Relaxed crystal structures

SnGeO4 (Cmmm), relaxed in PBEsol:
{"group": "Cmmm", "cell": {"a": 6.45, "b": 6.56, "c": 3.056}, "sites": [["Sn", "2a", 0, 0, 0], ["Ge", "2c", 0.5, 0, 0.5], ["O", "4h", 0.2079, 0, 0.5], ["O", "4i", 0, 0.3169, 0]]}
